Relaxed surfaces of PbV2O7 (Pa-3)

Miller indices refer to the conventional cell with roughly a = 8.9 Å. A slab's termination, or an adsorbate's site, needn't be the most stable one. Unless it was free, the lattice is the bulk crystal's, which may come from another functional.

A (100) slab (28 O, 4 Pb and 8 V atoms), relaxed in r2SCAN+U with the first 16 atoms held:
40
Lattice="8.9645 0 0 0 8.9645 0 0 0 24.2884" pbc="T T F"
O 6.341 3.594 9.176
O 7.105 8.076 9.176
O 8.44 1.859 9.54
O 5.007 6.341 9.54
V 7.944 3.461 9.673
V 5.503 7.944 9.673
O 3.594 3.958 10.511
O 0.888 8.44 10.511
O 8.076 3.958 11.275
O 5.37 8.44 11.275
V 3.461 3.461 12.113
V 1.021 7.944 12.113
O 3.958 1.859 12.246
O 0.524 6.341 12.246
O 1.859 3.594 12.61
O 2.623 8.076 12.61
O 3.592 0.503 6.191
O 0.891 4.988 6.191
V 3.474 1.102 7.642
O 4.091 2.765 7.558
V 1.007 5.587 7.642
O 0.387 7.25 7.555
O 1.821 1.035 8.174
O 2.658 5.516 8.178
O 4.503 0.042 8.719
Pb 4.408 4.467 8.695
O 8.942 4.525 8.718
Pb 0.073 8.95 8.695
O 0.021 0.042 13.066
O 4.459 4.525 13.067
Pb 8.891 4.467 13.091
Pb 4.556 8.95 13.091
O 6.304 1.036 13.612
O 7.139 5.514 13.606
V 7.957 1.104 14.144
V 5.489 5.587 14.144
O 8.575 2.767 14.23
O 4.87 7.25 14.232
O 8.076 0.503 15.594
O 5.371 4.988 15.595
